Relaxed structures: Cc Cu2GeS3(010) on F-43m InSb(110)

3 cells of Cu2GeS3(010) on 4 of InSb(110), with [100] along [001]; the film is strained by +2.1% and +1.3% in the plane and −1.2% along its normal. The learned potential PET-MAD placed the film on the substrate, for up to three pairs of terminations. DFT then relaxed up to 6 Å on each side of the interface, with the rest of the substrate held and the rest of the film rigid, and the same atoms of each slab alone.

The strained slab of Cc Cu2GeS3(010) alone (48 Cu, 24 Ge and 72 S atoms), relaxed in r2SCAN+rVV10:
144
Lattice="0 6.5275 0 -18.4626 0 0 0 0 33.6" pbc="T T F"
S -8.086 2.097 6.508
S -1.931 4.273 6.508
S -14.24 6.449 6.508
S -17.245 2.078 6.577
S -11.091 4.254 6.577
S -4.937 6.429 6.577
Ge -16.289 0.213 7.187
Cu -7.052 0.249 7.207
Ge -10.135 2.389 7.187
Cu -0.898 2.425 7.207
Cu -13.206 4.601 7.207
Ge -3.98 4.565 7.187
Cu -13.492 0.935 8.431
Cu -7.337 3.11 8.431
Cu -1.183 5.287 8.431
S -11.187 0.95 8.469
Cu -4.219 0.973 8.48
Cu -16.527 3.15 8.48
S -5.032 3.126 8.469
S -17.341 5.302 8.469
Cu -10.373 5.325 8.48
S -1.922 0.945 8.565
S -14.23 3.121 8.565
S -8.076 5.296 8.565
Cu -10.355 2.015 10.326
Ge -1.265 2.1 10.333
Cu -4.201 4.191 10.326
Ge -13.573 4.276 10.333
Cu -16.509 6.367 10.326
Ge -7.419 6.452 10.333
S -17.353 2.023 10.363
S -8.055 2.054 10.357
S -11.199 4.199 10.363
S -1.9 4.23 10.357
S -14.209 6.406 10.357
S -5.045 6.375 10.363
Cu -13.428 0.936 12.216
S -1.964 0.928 12.205
S -11.129 0.959 12.213
Ge -4.335 1.01 12.245
S -14.273 3.104 12.205
Cu -7.274 3.112 12.216
S -4.974 3.135 12.213
Ge -16.643 3.186 12.245
S -17.283 5.311 12.213
S -8.118 5.28 12.205
Cu -1.12 5.288 12.216
Ge -10.489 5.362 12.245
S -17.308 2.04 14.018
Cu -1.129 2.064 14.03
Cu -13.437 4.24 14.03
S -11.153 4.215 14.018
Cu -7.283 6.415 14.03
S -4.999 6.391 14.018
S -8.076 2.042 14.068
Cu -10.361 2.061 14.057
Cu -4.207 4.237 14.057
S -1.922 4.218 14.068
Cu -16.516 6.413 14.057
S -14.23 6.394 14.068
Ge -13.566 1.013 15.84
Ge -7.412 3.189 15.84
Ge -1.258 5.364 15.84
S -11.193 0.925 15.882
Cu -4.199 0.935 15.868
S -1.899 0.962 15.872
Cu -16.507 3.111 15.868
S -14.207 3.138 15.872
S -5.039 3.101 15.882
S -17.348 5.277 15.882
Cu -10.353 5.287 15.868
S -8.053 5.314 15.872
S -17.283 2.047 17.729
S -8.118 2.017 17.721
Cu -1.12 2.024 17.732
Cu -13.428 4.2 17.732
S -11.129 4.223 17.729
S -1.964 4.192 17.721
S -14.273 6.368 17.721
Cu -7.274 6.376 17.732
S -4.974 6.398 17.729
Ge -10.489 2.098 17.761
Ge -4.335 4.274 17.761
Ge -16.643 6.45 17.761
Cu -13.437 0.976 19.546
S -11.153 0.952 19.534
S -4.999 3.128 19.534
Cu -7.283 3.152 19.546
S -17.308 5.303 19.534
Cu -1.129 5.328 19.546
Cu -4.207 0.973 19.573
S -1.922 0.955 19.584
Cu -16.516 3.149 19.573
S -14.23 3.13 19.584
Cu -10.361 5.325 19.573
S -8.076 5.306 19.584
S -17.348 2.013 21.398
Cu -10.353 2.023 21.384
S -8.053 2.05 21.388
Ge -1.258 2.101 21.357
S -11.193 4.189 21.398
Cu -4.199 4.199 21.384
S -1.899 4.226 21.388
Ge -13.566 4.276 21.357
Cu -16.507 6.375 21.384
S -14.207 6.402 21.388
S -5.039 6.365 21.398
Ge -7.412 6.452 21.357
S -1.968 0.933 23.241
S -11.129 0.958 23.24
S -14.277 3.109 23.241
S -4.975 3.133 23.24
S -17.283 5.309 23.24
S -8.122 5.285 23.241
Cu -13.429 0.936 23.262
Ge -4.34 1.002 23.278
Cu -7.275 3.112 23.262
Ge -16.649 3.178 23.278
Cu -1.121 5.288 23.262
Ge -10.495 5.354 23.278
S -17.31 2.025 25.042
S -11.156 4.201 25.042
S -5.002 6.377 25.042
Cu -10.399 2.009 25.147
S -8.097 2.045 25.136
Cu -1.159 2.053 25.104
Cu -13.467 4.229 25.104
Cu -4.245 4.185 25.147
S -1.943 4.221 25.136
Cu -16.553 6.361 25.147
S -14.251 6.397 25.136
Cu -7.313 6.405 25.104
Cu -3.975 1.343 26.377
Cu -16.283 3.518 26.377
Cu -10.129 5.694 26.377
Ge -13.224 1.286 26.452
Ge -7.069 3.462 26.452
Ge -0.915 5.638 26.452
S -1.853 0.978 27.031
S -14.161 3.153 27.031
S -8.007 5.329 27.031
S -11.175 1.019 27.099
S -5.021 3.195 27.099
S -17.33 5.371 27.099
